Relaxed surfaces of InAgMg2S4 (I-42m)

Miller indices refer to the conventional cell with roughly a = 5.8 Å, c = 11.2 Å. A slab's termination, or an adsorbate's site, needn't be the most stable one. Unless it was free, the lattice is the bulk crystal's, which may come from another functional.

A (110) slab (3 Ag, 3 In, 6 Mg and 12 S atoms), relaxed in r2SCAN+rVV10 with the first 8 atoms held:
24
Lattice="6.9255 0 0 -2.105 6.5978 0 0 0 24.6672" pbc="T T F"
Mg 3.463 0 11.339
S 3.585 2.441 11.286
Mg -1.052 3.299 11.339
S -0.93 5.739 11.392
In 0 0 13.382
S -0.001 2.465 13.382
Ag 2.41 3.299 13.382
S 2.472 5.85 13.382
S -0.916 5.729 6.858
S 3.511 2.495 7.267
Mg 3.147 0.132 7.641
Mg 5.651 3.559 7.641
Ag -1.847 6.409 9.068
S 0.066 2.453 9.331
In 2.377 3.323 9.294
S 2.504 5.789 9.331
S -0.865 5.692 15.311
Mg 3.501 0.005 15.474
S 3.596 2.432 15.476
Mg 5.88 3.261 15.474
Ag 6.635 0.212 16.916
In 2.074 3.544 17.005
S -0.02 2.572 17.56
S 2.364 5.835 17.56

A (102) slab (6 Ag, 6 In, 12 Mg and 24 S atoms), relaxed in r2SCAN+rVV10:
48
Lattice="5.7779 0 0 0 16.0816 0 0 0 24.5798" pbc="T T F"
S 4.525 9.85 6.806
S 4.145 5.979 7.035
S 4.308 1.72 7.177
S 4.322 13.83 7.357
Mg 5.522 7.773 7.548
Ag 5.349 3.972 7.717
In 5.456 11.756 7.843
Mg 5.506 15.89 7.816
Ag 3.191 9.811 8.966
Mg 2.964 5.803 9.08
In 2.973 1.875 9.188
S 1.521 7.833 9.202
S 1.503 3.839 9.337
Mg 2.889 13.845 9.341
S 1.579 15.864 9.31
S 1.52 11.806 9.419
S 4.408 5.782 11.136
In 0.108 7.742 11.227
S 4.472 9.799 11.221
S 4.311 1.812 11.293
Mg 0.026 3.754 11.288
S 4.367 13.71 11.299
Mg 0.097 11.79 11.446
Ag 0.044 15.856 11.375
Mg 2.986 9.731 13.134
Ag 2.933 5.665 13.204
Mg 2.915 1.685 13.291
S 1.423 3.627 13.287
S 1.478 7.81 13.281
S 1.583 11.722 13.359
In 2.997 13.778 13.353
S 1.519 15.739 13.444
S 4.392 1.6 15.242
Mg 0 7.676 15.239
S 4.409 9.714 15.16
S 4.468 5.657 15.27
In 0.084 3.564 15.392
S 4.41 13.688 15.377
Mg 0.075 15.718 15.5
Ag 0.302 11.709 15.614
In 2.567 9.765 16.736
Mg 2.617 5.631 16.764
Ag 2.46 1.467 16.862
Mg 2.633 13.747 17.032
S 1.434 7.691 17.222
S 1.419 3.719 17.403
S 1.256 15.542 17.545
S 1.636 11.671 17.773

A (101) slab (6 Ag, 6 In, 12 Mg and 24 S atoms), relaxed in r2SCAN+rVV10 with the first 22 atoms held:
48
Lattice="6.9255 0 0 -2.105 10.5024 0 0 0 29.8" pbc="T T F"
S 0.001 4.809 11.684
S 2.411 10.06 11.684
Ag 4.515 4.285 12.333
Ag 0 9.536 12.333
S 0.93 1.204 12.982
S 3.34 6.455 12.982
Mg 5.568 0.623 13.617
Mg 1.052 5.874 13.617
S 4.453 2.683 14.318
S -0.062 7.934 14.318
In 2.105 2.213 14.9
In 4.515 7.464 14.9
S 0.93 4.3 15.482
S 3.34 9.551 15.482
Mg 5.568 3.802 16.183
Mg 1.052 9.053 16.183
S 2.106 0.664 16.818
S 4.516 5.915 16.818
Ag 6.62 0.14 17.467
Ag 2.105 5.391 17.467
S 5.445 2.31 18.116
S 0.93 7.561 18.116
S 3.354 0.316 7.72
S -1.046 5.295 7.681
Ag 2.009 8.657 8.152
Mg 3.882 4.801 8.749
Mg -0.755 10.273 8.921
S -0.036 1.684 9.1
S 2.413 6.651 9.285
In -0.043 6.197 9.632
In 4.611 1.09 9.716
S -1.134 8.37 10.331
S 3.339 3.124 10.373
Mg 1.011 2.704 11.039
Mg 3.497 7.961 11.085
Mg -1.352 6.994 18.704
Mg 3.175 1.724 18.769
S 1.933 3.758 19.44
S 4.431 9.003 19.456
In 2.04 8.67 20.08
In -0.396 3.142 20.171
S 5.304 5.328 20.517
S 3.068 0.253 20.696
Mg 0.703 0.041 20.965
Mg 2.958 5.259 20.973
Ag 0.101 6.393 21.685
S 6.508 1.757 22.082
S 2.237 7.225 22.111

A (211) slab (5 Ag, 5 In, 10 Mg and 20 S atoms), relaxed in r2SCAN+rVV10 with the first 14 atoms held:
40
Lattice="6.9255 0 0 -0.3053 10.7069 0 0 0 26.6443" pbc="T T F"
S 3.28 6.133 11.255
In 4.515 1.49 11.606
S 2.167 2.182 11.891
Mg 3.157 8.368 12.235
S 0.87 9.141 12.612
Ag 2.105 4.54 12.865
S 6.619 5.311 13.183
Mg 1.052 0.711 13.494
S 5.69 1.524 13.772
In 6.62 7.589 14.123
S 4.272 8.28 14.409
Mg 5.568 3.76 14.753
S 3.28 4.533 15.13
Ag 4.21 10.638 15.382
S 3.245 7.805 7.605
S 1.852 3.811 7.926
S 0.363 0.018 8.466
Mg 5.257 8.767 8.59
Ag 3.996 3.33 8.717
In 2.225 5.987 8.989
Mg 1.8 9.165 8.967
S -0.025 7.115 9.469
Mg 1.037 2.179 9.598
S 5.787 3.139 10.212
S 3.85 9.944 10.454
Ag 6.518 9.988 10.797
Mg 5.66 5.534 10.984
S 2.107 0.747 15.652
Mg 3.209 6.744 16.106
S 0.955 7.725 16.213
In 2.186 2.983 16.805
S 6.719 3.714 16.885
Mg 0.792 9.949 17.346
Ag 6.309 6.155 17.359
S 5.419 10.691 17.645
Mg 5.258 2.286 18.199
S 4.163 6.78 18.312
In 3.799 9.116 18.656
S 3.221 3.105 18.922
S 1.794 9.947 19.483
